Relaxed surfaces of SiC (P63mc)

Miller indices refer to the conventional cell with roughly a = 3.1 Å, c = 20.1 Å. A slab's termination, or an adsorbate's site, needn't be the most stable one. Unless it was free, the lattice is the bulk crystal's, which may come from another functional.

A (10-15) slab (40 C and 40 Si atoms), relaxed in r2SCAN with the first 29 atoms held:
80
Lattice="3.079 0 0 1.5395 24.1503 0 0 0 24.7485" pbc="T T F"
Si 3.079 19.736 10.358
Si 3.079 13.576 10.544
Si 3.079 16.657 10.452
Si 3.079 4.337 10.823
C 1.539 12.558 10.936
C 1.539 3.324 11.218
C 1.539 0.238 11.307
C 3.079 21.31 11.401
Si 1.539 6.925 11.47
C 3.079 18.231 11.494
C 3.079 15.154 11.589
C 3.079 5.91 11.865
Si 3.079 9.512 12.117
Si 3.079 0.274 12.397
C 1.539 8.499 12.512
Si 1.539 21.342 12.488
Si 1.539 18.264 12.582
Si 1.539 15.185 12.675
Si 1.539 12.104 12.767
Si 1.539 2.865 13.046
C 3.079 11.086 13.159
C 3.079 1.852 13.442
C 1.539 22.916 13.53
C 1.539 19.838 13.624
Si 3.079 5.452 13.693
C 1.539 16.759 13.718
C 1.539 13.682 13.812
C 1.539 4.438 14.088
Si 1.539 8.04 14.341
C 1.539 2.319 7.112
C 1.539 0.929 7.163
C 3.079 18.921 7.334
C 3.079 20.312 7.275
C 3.079 8.844 7.416
Si 1.539 9.732 7.365
Si 3.079 12.467 7.478
Si 3.079 2.984 7.896
Si 3.079 0.272 7.99
C 1.539 11.45 8.005
Si 1.539 21.038 8.05
Si 1.539 18.303 8.176
Si 1.539 14.999 8.533
C 3.079 14.038 8.645
Si 1.539 5.726 8.714
C 3.079 4.721 8.778
C 1.539 22.757 8.956
Si 3.079 8.357 9.188
C 3.079 1.69 9.254
C 1.539 16.686 9.273
C 1.539 19.719 9.397
C 1.539 7.332 9.617
Si 1.539 10.96 9.874
Si 1.539 1.738 10.249
Si 3.079 22.805 10.172
C 3.079 9.938 10.287
Si 3.079 22.925 14.619
C 3.079 7.045 14.723
Si 3.079 19.834 14.684
Si 3.079 16.812 14.786
Si 3.079 13.776 14.889
Si 3.079 10.697 15.037
Si 3.079 1.408 15.346
C 1.539 9.708 15.396
C 1.539 0.354 15.702
C 3.079 21.351 15.746
C 3.079 18.35 15.82
C 3.079 15.342 15.895
Si 1.539 3.948 16.002
C 3.079 12.307 16.097
C 3.079 2.99 16.206
Si 3.079 6.548 16.705
C 1.539 5.597 16.812
Si 1.539 18.506 16.917
Si 1.539 21.244 16.852
Si 1.539 15.423 17.002
Si 1.539 8.882 17.064
Si 1.539 12.804 17.08
Si 3.079 23.546 17.285
C 3.079 8.198 17.553
C 1.539 22.83 17.78

A (10-16) slab (40 C and 40 Si atoms), relaxed in r2SCAN with the first 30 atoms held:
80
Lattice="3.079 0 0 0 25.7187 0 0 0 23.677" pbc="T T F"
Si 1.539 11.034 10.033
Si 0 1.25 10.206
C 0 6.908 10.161
Si 1.539 14.109 10.206
Si 1.539 17.184 10.378
C 1.539 0.205 10.511
Si 1.539 20.262 10.554
C 1.539 9.438 11.035
Si 1.539 3.772 11.074
C 1.539 12.512 11.207
C 0 2.728 11.38
C 1.539 15.587 11.38
Si 0 22.787 11.425
C 1.539 18.662 11.552
C 1.539 21.745 11.731
Si 0 6.297 11.946
Si 0 9.375 12.121
C 1.539 5.249 12.248
Si 0 12.45 12.293
Si 1.539 25.309 12.293
Si 0 15.525 12.466
Si 0 18.604 12.641
C 0 24.265 12.599
C 0 7.779 13.123
Si 0 2.113 13.162
C 0 10.853 13.295
C 1.539 1.069 13.468
C 0 13.928 13.468
Si 1.539 21.129 13.512
C 0 17.003 13.64
C 1.539 13.574 7.135
C 0 6.062 7.201
Si 1.539 6.933 7.203
C 1.539 14.959 7.206
Si 0 0.248 7.506
C 1.539 19.714 7.457
C 1.539 21.088 7.54
C 1.539 25.132 7.538
Si 0 9.64 7.781
Si 0 12.869 7.917
C 1.539 8.611 7.994
Si 0 15.623 8.049
Si 1.539 2.925 8.245
Si 0 18.976 8.242
C 0 1.943 8.278
Si 0 21.741 8.395
Si 0 5.446 8.945
C 0 11.167 8.872
C 0 17.245 9.11
Si 1.539 24.379 9.249
C 1.539 4.417 9.295
C 0 14.175 9.254
C 0 23.324 9.523
C 0 20.289 9.588
Si 1.539 7.958 9.867
C 0 20.088 13.803
Si 1.539 4.697 14.083
Si 1.539 7.753 14.207
C 0 3.677 14.342
Si 1.539 10.787 14.344
Si 0 23.692 14.427
Si 1.539 13.828 14.53
C 1.539 22.655 14.686
Si 1.539 16.969 14.76
C 1.539 6.198 15.265
C 1.539 9.242 15.34
Si 1.539 0.417 15.402
C 1.539 12.228 15.49
C 0 25.179 15.463
Si 0 19.421 15.733
C 1.539 15.281 15.795
C 1.539 18.461 15.781
Si 0 2.734 15.953
Si 1.539 21.727 16.276
C 1.539 2.005 16.371
Si 0 6.479 16.367
Si 0 9.185 16.442
Si 0 12.122 16.585
Si 0 14.732 16.712
C 0 20.992 16.717

A (10-19) slab (48 C and 48 Si atoms), relaxed in r2SCAN with the first 39 atoms held:
96
Lattice="3.079 0 0 1.5395 31.3274 0 0 0 24.9085" pbc="T T F"
Si 1.539 10.902 10.409
C 1.539 1.813 10.639
Si 3.079 2.9 10.552
C 3.079 17.136 10.924
Si 1.539 29.885 10.907
C 3.079 28.801 10.998
C 1.539 9.137 11.07
Si 1.539 13.88 11.193
Si 3.079 5.881 11.338
Si 1.539 25.544 11.266
C 3.079 24.46 11.356
Si 1.539 21.204 11.624
C 3.079 20.121 11.716
C 1.539 12.116 11.855
C 3.079 4.117 12.002
Si 1.539 16.862 11.98
Si 3.079 8.859 12.123
Si 1.539 0.857 12.266
C 1.539 31.098 12.353
C 1.539 15.094 12.638
Si 3.079 27.842 12.621
C 1.539 26.758 12.712
C 3.079 7.094 12.784
Si 3.079 11.838 12.907
Si 3.079 23.502 12.98
Si 1.539 3.838 13.052
C 1.539 22.417 13.07
Si 3.079 19.161 13.338
C 1.539 18.078 13.43
C 3.079 10.073 13.569
C 1.539 2.074 13.716
Si 3.079 14.819 13.694
Si 1.539 6.817 13.837
Si 1.539 30.142 13.98
C 3.079 29.055 14.067
Si 1.539 25.799 14.335
C 3.079 13.051 14.352
C 3.079 24.715 14.426
C 1.539 5.051 14.498
C 1.539 6.016 7.243
C 1.539 11.085 7.278
Si 3.079 6.876 7.367
C 1.539 1.61 7.575
Si 3.079 2.464 7.738
C 1.539 12.42 7.652
Si 3.079 10.235 7.889
C 3.079 28.597 7.935
Si 1.539 29.453 8.092
C 3.079 24.207 8.322
C 3.079 8.396 8.44
Si 1.539 20.655 8.493
Si 1.539 25.071 8.471
Si 3.079 12.885 8.613
Si 1.539 4.971 8.778
C 1.539 17.218 8.776
C 3.079 3.907 8.892
Si 1.539 0.61 9.136
C 1.539 18.648 9.192
Si 3.079 16.24 9.33
C 1.539 30.883 9.258
C 3.079 11.201 9.49
Si 3.079 27.587 9.488
Si 1.539 8.006 9.564
C 1.539 26.528 9.603
Si 3.079 23.133 9.82
C 3.079 14.271 9.95
C 1.539 22.009 9.928
C 1.539 6.201 10.254
Si 3.079 18.852 10.288
Si 1.539 9.728 14.633
Si 1.539 21.478 14.748
Si 3.079 1.751 14.766
C 3.079 20.411 14.794
C 3.079 16.086 15.134
Si 1.539 17.149 15.102
C 1.539 7.957 15.318
C 0 0.002 15.443
Si 1.539 12.794 15.449
Si 3.079 4.684 15.495
Si 3.079 27.978 15.625
C 1.539 27.059 15.713
Si 3.079 23.533 15.829
C 1.539 11.03 16.094
C 1.539 22.703 16.13
C 3.079 2.963 16.175
Si 3.079 19.203 16.186
Si 3.079 7.704 16.442
Si 3.079 30.765 16.417
Si 3.079 14.846 16.486
C 1.539 18.377 16.483
C 1.539 14.053 16.786
Si 3.079 10.438 16.935
C 3.079 5.871 17.056
Si 1.539 2.616 17.289
Si 1.539 5.053 17.697
C 3.079 8.92 17.773

A (10-18) slab (48 C and 48 Si atoms), relaxed in r2SCAN with the first 37 atoms held:
96
Lattice="3.079 0 0 0 29.3349 0 0 0 24.7023" pbc="T T F"
Si 0 2.164 10.368
Si 1.539 13.163 10.367
Si 1.539 20.5 10.369
C 0 12.087 10.521
C 0 26.754 10.521
Si 1.539 8.852 10.978
Si 1.539 23.519 10.978
C 0 0.438 11.129
C 0 7.774 11.132
C 1.539 18.778 11.135
Si 1.539 4.54 11.59
Si 0 15.539 11.588
Si 1.539 26.538 11.587
C 0 3.464 11.745
C 1.539 14.459 11.739
C 1.539 21.796 11.742
Si 1.539 0.225 12.199
Si 0 11.224 12.197
Si 0 18.561 12.2
C 1.539 10.148 12.351
C 1.539 24.815 12.351
Si 0 6.913 12.809
Si 0 21.58 12.809
C 1.539 5.835 12.962
C 0 16.839 12.965
C 1.539 27.834 12.959
Si 0 2.601 13.42
Si 1.539 13.6 13.419
Si 0 24.599 13.417
C 1.539 1.525 13.575
C 0 12.52 13.569
C 0 19.856 13.572
Si 1.539 9.285 14.027
Si 1.539 16.622 14.03
Si 0 27.621 14.029
C 0 8.209 14.182
C 0 22.876 14.182
C 0 2.007 7.221
Si 1.539 27.101 7.265
C 0 3.355 7.501
C 0 11.708 7.474
Si 1.539 12.543 7.555
C 1.539 23.68 7.833
Si 1.539 1.165 7.89
C 0 7.393 8.071
C 1.539 18.425 8.117
Si 1.539 8.246 8.191
Si 0 19.318 8.198
C 1.539 25.157 8.157
Si 1.539 3.905 8.438
Si 0 22.788 8.476
C 1.539 14.107 8.576
C 1.539 28.634 8.554
Si 0 15.086 8.662
Si 0 10.789 9.089
C 0 20.893 9.181
Si 0 25.402 9.221
C 1.539 9.751 9.269
C 1.539 2.29 9.41
Si 0 6.423 9.652
Si 1.539 17.502 9.708
Si 0 28.489 9.701
C 1.539 5.321 9.786
C 0 16.425 9.912
C 0 23.761 10.057
Si 1.539 19.638 14.606
Si 1.539 4.969 14.66
C 0 3.899 14.8
C 1.539 14.88 14.808
C 0 25.837 14.845
Si 0 11.656 15.171
Si 1.539 22.592 15.212
Si 1.539 0.708 15.285
C 1.539 10.642 15.368
C 1.539 17.96 15.377
C 0 28.966 15.401
Si 0 7.429 15.949
Si 0 14.727 15.942
C 1.539 20.894 15.95
C 1.539 6.356 16.038
Si 1.539 25.61 15.963
Si 0 17.705 16.423
C 1.539 2.031 16.529
Si 0 2.989 16.634
C 0 12.902 16.648
C 1.539 23.816 16.703
Si 0 27.768 16.793
Si 0 20.542 17.028
Si 1.539 9.663 17.097
C 0 8.768 17.218
C 0 16.079 17.156
C 1.539 26.996 17.157
Si 1.539 12.103 17.341
Si 1.539 5.206 17.477
Si 0 23.066 17.463
C 0 4.412 17.813

A (10-18) slab (48 C and 48 Si atoms), relaxed in r2SCAN with the first 43 atoms held:
96
Lattice="3.079 0 0 0 29.3349 0 0 0 25.1543" pbc="T T F"
Si 1.539 11.885 10.364
Si 1.539 26.552 10.364
C 1.539 7.144 10.521
C 0 18.139 10.515
C 0 25.475 10.518
Si 0 3.905 10.974
Si 1.539 14.904 10.973
Si 1.539 22.24 10.976
C 1.539 2.825 11.125
C 1.539 10.161 11.128
C 0 21.165 11.131
Si 0 6.927 11.586
Si 1.539 17.926 11.585
Si 0 28.925 11.583
C 1.539 13.181 11.737
C 1.539 27.848 11.737
Si 0 9.946 12.195
Si 0 24.613 12.195
C 1.539 16.2 12.345
C 1.539 23.536 12.348
C 0 5.205 12.351
Si 1.539 1.966 12.805
Si 0 12.965 12.803
Si 0 20.301 12.806
C 0 0.886 12.955
C 0 8.222 12.958
C 1.539 19.226 12.961
Si 1.539 4.988 13.416
Si 0 15.987 13.415
Si 1.539 26.986 13.413
C 0 11.242 13.568
C 0 25.909 13.568
Si 1.539 8.007 14.025
Si 1.539 22.674 14.025
C 1.539 3.266 14.182
C 0 14.261 14.176
C 0 21.597 14.179
Si 0 0.027 14.635
Si 1.539 11.026 14.634
Si 1.539 18.362 14.636
C 1.539 6.283 14.789
C 0 17.287 14.792
C 1.539 28.282 14.786
C 1.539 11.861 7.227
C 1.539 6.801 7.5
C 1.539 13.216 7.516
C 0 25.064 7.51
Si 0 7.67 7.576
Si 1.539 25.903 7.573
Si 0 11.056 7.895
Si 1.539 21.478 7.862
C 1.539 2.397 8.068
Si 0 3.275 8.19
Si 0 13.749 8.449
C 1.539 18.097 8.366
C 1.539 27.496 8.546
C 0 9.246 8.561
C 1.539 19.557 8.693
Si 0 28.476 8.657
Si 0 17.145 8.977
Si 1.539 5.852 9.089
Si 0 24.043 9.063
C 1.539 22.946 9.231
C 0 4.784 9.256
C 0 12.121 9.427
Si 1.539 1.549 9.711
Si 1.539 8.927 9.707
C 0 15.217 9.695
Si 0 19.812 9.781
C 0 0.473 9.909
Si 0 3.01 15.249
Si 1.539 14.139 15.255
Si 0 25.133 15.344
C 1.539 9.264 15.42
C 1.539 24.049 15.418
Si 0 5.985 15.811
Si 0 20.754 15.92
C 0 1.302 16.024
C 1.539 12.401 16.036
C 1.539 19.703 16.021
Si 0 9.073 16.549
C 1.539 15.443 16.504
Si 1.539 27.379 16.461
C 0 4.3 16.582
Si 0 16.393 16.621
C 0 26.469 16.619
Si 0 11.849 16.894
Si 1.539 22.9 16.859
Si 1.539 0.798 17.022
C 0 22.09 17.195
C 0 7.273 17.284
Si 1.539 18.569 17.481
Si 1.539 4.038 17.709
C 0 10.369 17.806
C 0 17.791 17.829
Si 1.539 6.512 17.993

A (11-24) slab (56 C and 56 Si atoms), relaxed in r2SCAN with the first 40 atoms held:
112
Lattice="5.333 0 0 0 21.0572 0 0 0 24.2101" pbc="T T F"
C 0.889 4.375 10.543
C 0 9.635 10.541
C 4.444 14.904 10.543
C 0 20.163 10.541
Si 4.444 4.974 10.726
Si 3.555 10.234 10.725
Si 0.889 15.502 10.726
Si 1.778 20.763 10.725
C 1.778 1.51 11.277
C 4.444 6.779 11.278
C 3.555 12.039 11.277
C 0.889 17.307 11.278
Si 3.555 2.115 11.461
Si 2.666 7.379 11.461
Si 1.778 12.643 11.461
Si 2.666 17.908 11.461
C 3.555 3.925 12.015
C 2.666 9.184 12.013
C 1.778 14.454 12.015
C 2.666 19.713 12.013
Si 1.778 4.523 12.198
Si 0.889 9.784 12.197
Si 3.555 15.052 12.198
Si 4.444 20.313 12.197
C 4.444 1.06 12.749
C 1.778 6.328 12.75
C 0.889 11.589 12.749
C 3.555 16.857 12.75
Si 0.889 1.665 12.934
Si 0 6.929 12.934
Si 4.444 12.193 12.934
Si 0 17.457 12.934
C 0.889 3.475 13.487
C 0 8.734 13.486
C 4.444 14.004 13.487
C 0 19.263 13.486
Si 4.444 4.073 13.67
Si 3.555 9.334 13.669
Si 0.889 14.602 13.67
Si 1.778 19.862 13.669
C 4.791 2.18 7.204
C 0.542 12.709 7.204
Si 0.79 3.385 7.338
Si 4.543 13.914 7.338
C 5.19 0.805 7.591
C 0.847 5.151 7.578
C 0.143 11.333 7.591
C 4.486 15.679 7.578
Si 1.602 0.681 7.985
Si 4.64 5.905 8.018
Si 3.731 11.209 7.985
Si 0.693 16.434 8.018
C 1.954 2.425 8.349
C 4.451 7.651 8.308
C 3.379 12.954 8.349
C 0.882 18.18 8.308
Si 3.685 2.93 8.513
Si 1.648 13.458 8.513
Si 2.858 8.252 8.756
Si 2.475 18.78 8.756
C 3.57 4.778 8.997
C 2.678 10.053 8.997
C 1.763 15.306 8.997
C 2.655 20.581 8.997
Si 4.451 0.208 9.204
Si 1.786 5.377 9.176
Si 0.882 10.736 9.204
Si 3.547 15.905 9.176
C 1.757 7.198 9.763
C 3.576 17.726 9.763
C 4.451 1.956 9.895
C 0.882 12.484 9.895
Si 0.892 2.559 10.016
Si 5.325 7.846 9.95
Si 4.441 13.088 10.016
Si 0.008 18.375 9.95
C 1.8 0.594 14.226
C 4.467 5.867 14.232
C 3.533 11.123 14.226
C 0.866 16.396 14.232
Si 2.685 6.47 14.388
Si 2.648 16.999 14.388
Si 3.578 1.169 14.468
Si 1.755 11.698 14.468
C 2.624 8.306 14.937
C 2.709 18.835 14.937
C 3.537 2.998 14.97
C 1.796 13.527 14.97
Si 1.779 3.593 15.179
Si 0.857 8.922 15.193
Si 3.554 14.122 15.179
Si 4.476 19.451 15.193
C 4.442 0.129 15.7
Si 0.681 0.927 15.679
C 1.75 5.4 15.692
C 0.891 10.658 15.7
Si 4.652 11.456 15.679
C 3.583 15.929 15.692
Si 0.021 6.042 15.983
Si 5.312 16.571 15.983
C 0.852 2.538 16.359
Si 4.603 3.328 16.442
C 5.302 7.835 16.37
C 4.481 13.067 16.359
Si 0.73 13.856 16.442
C 0.031 18.364 16.37
Si 3.564 7.989 16.507
Si 1.769 18.517 16.507
Si 2.909 5.831 17.048
Si 2.424 16.36 17.048
C 4.415 4.938 17.161
C 0.918 15.467 17.161

A (1 0 -1 10) slab (56 C and 56 Si atoms), relaxed in r2SCAN with the first 39 atoms held:
112
Lattice="3.079 0 0 0 33.4141 0 0 0 25.3323" pbc="T T F"
C 1.539 21.276 10.61
Si 0 22.362 10.573
Si 0 18.007 10.706
C 1.539 8.212 11.008
Si 0 4.946 11.109
C 0 16.208 11.273
Si 1.539 12.943 11.373
C 0 3.151 11.681
C 0 32.206 11.808
Si 1.539 33.296 11.777
C 1.539 11.146 11.944
C 0 27.853 11.944
Si 1.539 28.94 11.909
Si 0 7.881 12.045
Si 1.539 24.588 12.045
C 0 23.5 12.079
C 0 19.148 12.216
Si 1.539 20.235 12.18
Si 1.539 15.88 12.313
C 0 6.084 12.615
Si 1.539 2.818 12.716
C 1.539 14.08 12.88
Si 0 10.815 12.98
C 1.539 1.023 13.288
C 1.539 30.078 13.415
Si 0 31.168 13.384
Si 0 26.812 13.516
C 0 9.018 13.551
C 1.539 25.725 13.551
Si 1.539 5.753 13.652
C 1.539 21.372 13.686
Si 0 22.46 13.652
C 1.539 17.02 13.823
Si 0 18.107 13.787
Si 0 13.752 13.92
C 1.539 3.956 14.222
Si 0 0.69 14.323
C 0 11.952 14.486
Si 1.539 8.687 14.587
C 1.539 5.276 7.023
C 1.539 0.867 7.135
Si 0 6.129 7.198
Si 0 1.711 7.34
C 1.539 29.925 7.27
C 1.539 10.33 7.356
C 1.539 25.594 7.414
Si 0 22.248 7.488
Si 0 30.77 7.472
Si 0 26.432 7.609
C 1.539 11.623 7.82
Si 0 9.447 7.939
Si 1.539 17.187 8.192
C 0 20.61 8.217
C 0 7.582 8.351
Si 1.539 4.16 8.508
C 0 3.092 8.568
Si 1.539 33.196 8.638
C 0 32.14 8.713
Si 0 12.03 8.826
Si 1.539 28.848 8.779
C 1.539 15.527 8.851
Si 1.539 24.491 8.894
C 0 27.794 8.854
C 0 23.427 9.006
Si 1.539 20.128 9.05
Si 1.539 7.152 9.454
C 0 10.304 9.59
Si 0 15.07 9.695
C 1.539 18.369 9.682
C 1.539 5.314 10.045
C 1.539 0.915 10.196
Si 0 2.003 10.177
C 0 13.258 10.274
C 1.539 29.977 10.336
Si 0 31.058 10.315
Si 0 26.704 10.45
Si 1.539 9.994 10.526
C 1.539 25.618 10.466
Si 1.539 29.027 14.948
C 0 32.311 14.874
C 0 27.993 14.99
C 1.539 6.881 15.156
C 0 23.674 15.201
Si 1.539 24.763 15.22
Si 0 3.564 15.265
C 0 19.282 15.314
Si 1.539 20.349 15.316
C 0 14.946 15.422
Si 1.539 16.009 15.44
Si 1.539 11.67 15.566
C 0 1.753 15.862
Si 1.539 31.905 15.855
C 1.539 9.881 16.122
Si 0 6.597 16.245
C 1.539 30.152 16.442
Si 0 22.368 16.495
Si 0 26.908 16.542
Si 0 17.998 16.634
C 1.539 25.985 16.617
Si 0 13.652 16.717
C 1.539 21.521 16.744
C 0 4.786 16.792
Si 0 9.261 16.932
C 1.539 17.157 16.89
Si 1.539 1.439 16.964
C 1.539 12.843 16.977
Si 0 29.663 17.484
C 1.539 32.985 17.482
Si 1.539 4.168 17.6
C 0 7.697 17.689
Si 0 32.132 18.108
C 1.539 2.597 18.353

A (10-12) slab (64 C and 64 Si atoms), relaxed in r2SCAN with the first 56 atoms held:
128
Lattice="6.158 0 0 0 20.8309 0 0 0 23.6019" pbc="T T F"
C 0 3.347 9.921
C 3.079 3.347 9.921
Si 1.539 14.374 10.083
Si 4.618 14.374 10.083
Si 0 11.711 10.297
Si 3.079 11.711 10.297
Si 1.539 9.052 10.512
Si 4.618 9.052 10.512
Si 0 19.467 10.512
Si 3.079 19.467 10.512
C 1.539 16.204 10.567
C 4.618 16.204 10.567
Si 0 6.393 10.727
Si 3.079 6.393 10.727
C 0 13.535 10.78
C 3.079 13.535 10.78
Si 1.539 3.731 10.942
Si 4.618 3.731 10.942
C 0 0.462 10.996
C 3.079 0.462 10.996
C 1.539 10.877 10.996
C 4.618 10.877 10.996
C 0 8.218 11.211
C 3.079 8.218 11.211
C 1.539 5.561 11.427
C 4.618 5.561 11.427
Si 0 16.581 11.587
Si 3.079 16.581 11.587
Si 1.539 0.84 12.015
Si 4.618 0.84 12.015
C 0 18.406 12.07
C 3.079 18.406 12.07
C 1.539 2.665 12.498
C 4.618 2.665 12.498
Si 0 13.691 12.66
Si 3.079 13.691 12.66
Si 1.539 11.028 12.874
Si 4.618 11.028 12.874
Si 0 8.369 13.09
Si 3.079 8.369 13.09
C 0 15.521 13.145
C 3.079 15.521 13.145
Si 1.539 18.785 13.09
Si 4.618 18.785 13.09
Si 1.539 5.71 13.305
Si 4.618 5.71 13.305
C 1.539 12.853 13.358
C 4.618 12.853 13.358
Si 0 3.048 13.519
Si 3.079 3.048 13.519
C 0 10.194 13.573
C 3.079 10.194 13.573
C 1.539 20.61 13.573
C 4.618 20.61 13.573
C 1.539 7.535 13.788
C 4.618 7.535 13.788
C 3.08 20.329 6.983
Si 1.166 2.298 7.074
Si 4.991 2.298 7.076
C 6.156 19.47 7.103
C 1.554 3.996 7.365
C 4.604 3.996 7.369
Si 1.543 12.289 7.579
Si 3.09 9.749 7.736
Si 6.148 9.747 7.749
Si 0.023 15.126 7.72
Si 3.056 15.128 7.731
Si 1.508 20.104 7.883
Si 4.648 20.105 7.887
Si 4.618 12.377 8.036
C 1.539 14.145 8.075
C 4.618 14.188 8.063
C 0.001 16.804 8.135
C 3.078 16.809 8.105
Si 3.078 4.332 8.285
Si 0.001 4.389 8.252
C 1.559 1.115 8.424
C 4.601 1.114 8.43
Si 1.545 7.12 8.425
Si 4.614 7.113 8.447
C 0 11.547 8.399
C 3.081 11.547 8.401
C 1.542 8.912 8.539
C 4.617 8.893 8.56
C 0.004 6.231 8.792
C 3.075 6.21 8.786
Si 1.544 17.292 8.979
Si 4.615 17.288 8.976
Si 3.078 1.523 9.434
Si 0.002 1.521 9.46
C 1.54 19.083 9.505
C 4.617 19.079 9.508
C 0 4.869 13.974
C 3.079 4.869 13.974
Si 4.618 15.837 14.1
Si 1.54 15.929 14.146
C 4.618 17.599 14.531
Si 3.142 0.099 14.641
Si 6.095 0.098 14.642
C 1.54 17.796 14.698
C 3.082 1.894 15.14
C 6.155 1.894 15.14
Si 1.54 13.01 15.335
Si 4.618 12.998 15.343
Si 0.003 10.422 15.562
Si 3.076 10.423 15.566
Si 1.54 7.722 15.746
Si 4.618 7.721 15.744
C 4.619 14.873 15.748
Si 3.171 17.947 15.669
Si 6.066 17.947 15.669
C 1.539 14.907 15.757
Si 1.539 2.549 15.921
Si 4.619 2.552 15.933
C 0.003 12.222 15.863
C 3.075 12.223 15.866
Si 0.001 5.046 15.961
Si 3.078 5.047 15.961
C 1.54 9.537 15.975
C 4.619 9.539 15.965
C 3.924 19.692 15.962
C 5.313 19.692 15.962
C 0 6.858 16.189
C 3.079 6.858 16.19
C 1.54 4.184 16.434
C 4.619 4.189 16.436
Si 3.092 15.607 16.492
Si 6.144 15.608 16.494

A (10-13) slab (40 C and 40 Si atoms), relaxed in r2SCAN with the first 32 atoms held:
80
Lattice="3.079 0 0 1.5395 21.6674 0 0 0 26.8607" pbc="T T F"
Si 1.539 0.042 11.119
C 1.539 4.799 11.096
C 3.079 7.463 11.198
C 1.539 10.129 11.301
C 3.079 12.794 11.403
C 1.539 15.469 11.509
C 1.539 1.796 11.816
Si 3.079 18.716 11.843
C 3.079 20.47 12.54
Si 3.079 15.722 12.566
Si 3.079 2.055 12.876
Si 1.539 4.724 12.979
Si 3.079 7.39 13.082
Si 1.539 10.055 13.184
Si 3.079 12.725 13.289
C 3.079 17.476 13.263
C 3.079 3.815 13.575
Si 1.539 20.725 13.598
C 1.539 6.478 13.676
C 3.079 9.145 13.779
C 1.539 11.809 13.881
C 3.079 14.484 13.988
C 3.079 0.812 14.294
Si 1.539 17.731 14.321
Si 1.539 14.738 15.045
C 1.539 19.486 15.018
Si 1.539 1.071 15.354
Si 3.079 3.74 15.458
Si 1.539 6.405 15.56
Si 3.079 9.071 15.663
C 1.539 16.492 15.741
Si 1.539 11.74 15.767
C 1.539 2.981 7.282
C 1.54 1.649 7.666
Si 3.08 9.268 7.823
Si 3.079 3.77 7.918
Si 1.539 6.623 8.311
C 3.079 5.649 8.431
C 3.078 19.914 8.43
Si 1.539 11.944 8.495
Si 3.079 1.135 8.593
Si 3.079 14.741 8.573
C 1.54 8.377 8.672
C 3.079 11.05 8.771
C 1.54 13.745 8.815
C 3.079 16.365 9.139
Si 1.539 19.69 9.339
C 3.079 2.818 9.515
C 1.54 21.525 10
Si 1.54 16.751 10.058
Si 1.539 3.039 10.47
Si 3.079 5.693 10.547
Si 1.54 8.358 10.573
Si 3.079 11.026 10.722
C 1.539 18.464 10.794
Si 1.54 13.732 10.861
C 1.539 2.829 16.021
C 3.079 5.493 16.105
Si 3.079 19.702 16.098
C 1.539 8.162 16.225
C 3.079 10.862 16.361
C 1.539 13.498 16.436
Si 3.079 16.764 16.767
C 3.079 21.433 16.783
Si 3.079 13.794 17.45
C 3.079 18.464 17.514
Si 3.079 0.182 17.752
Si 1.539 2.743 18.012
Si 3.079 5.464 18.077
C 3.079 15.519 18.132
Si 1.539 8.199 18.249
C 3.079 1.824 18.358
C 1.539 4.546 18.415
Si 3.079 10.788 18.358
C 3.078 7.259 18.505
Si 1.539 18.615 18.644
C 1.539 9.943 18.786
C 3.078 12.639 18.987
Si 1.539 15.871 19.177
Si 1.539 13.38 19.722

A (10-13) slab (40 C and 40 Si atoms), relaxed in r2SCAN with the first 32 atoms held:
80
Lattice="3.079 0 0 1.5395 21.6674 0 0 0 26.8607" pbc="T T F"
Si 1.539 0.042 11.119
C 1.539 4.799 11.096
C 3.079 7.463 11.198
C 1.539 10.129 11.301
C 3.079 12.794 11.403
C 1.539 15.469 11.509
C 1.539 1.796 11.816
Si 3.079 18.716 11.843
C 3.079 20.47 12.54
Si 3.079 15.722 12.566
Si 3.079 2.055 12.876
Si 1.539 4.724 12.979
Si 3.079 7.39 13.082
Si 1.539 10.055 13.184
Si 3.079 12.725 13.289
C 3.079 17.476 13.263
C 3.079 3.815 13.575
Si 1.539 20.725 13.598
C 1.539 6.478 13.676
C 3.079 9.145 13.779
C 1.539 11.809 13.881
C 3.079 14.484 13.988
C 3.079 0.812 14.294
Si 1.539 17.731 14.321
Si 1.539 14.738 15.045
C 1.539 19.486 15.018
Si 1.539 1.071 15.354
Si 3.079 3.74 15.458
Si 1.539 6.405 15.56
Si 3.079 9.071 15.663
C 1.539 16.492 15.741
Si 1.539 11.74 15.767
C 1.539 2.985 7.281
C 1.539 1.653 7.663
Si 3.079 9.293 7.845
Si 3.079 3.775 7.919
Si 1.539 6.626 8.317
C 3.079 5.652 8.436
C 3.079 19.913 8.423
Si 1.54 11.939 8.463
Si 3.079 1.138 8.591
Si 3.079 14.739 8.576
C 1.539 8.384 8.667
C 3.079 11.053 8.782
C 1.54 13.743 8.819
C 3.079 16.365 9.136
Si 1.539 19.69 9.339
C 3.079 2.819 9.514
C 1.539 21.526 9.997
Si 1.539 16.749 10.057
Si 1.54 3.039 10.472
Si 3.079 5.694 10.544
Si 1.539 8.359 10.576
Si 3.079 11.029 10.721
C 1.54 18.464 10.793
Si 1.539 13.731 10.858
C 1.54 2.828 16.026
C 3.079 5.495 16.109
Si 3.079 19.711 16.079
C 1.54 8.165 16.225
C 3.079 10.859 16.358
C 1.539 13.5 16.44
Si 3.079 16.775 16.776
C 3.079 21.432 16.766
Si 3.079 13.812 17.451
C 3.079 18.483 17.499
Si 3.079 0.102 17.781
Si 1.539 2.689 18.027
Si 3.079 5.429 18.079
Si 1.539 8.162 18.236
C 3.078 15.533 18.152
Si 3.079 10.78 18.345
C 3.079 1.77 18.364
C 1.539 4.497 18.417
C 3.079 7.218 18.523
Si 1.539 18.813 18.587
C 1.54 9.921 18.756
C 3.079 12.628 18.987
Si 1.539 15.889 19.224
Si 1.54 13.401 19.688
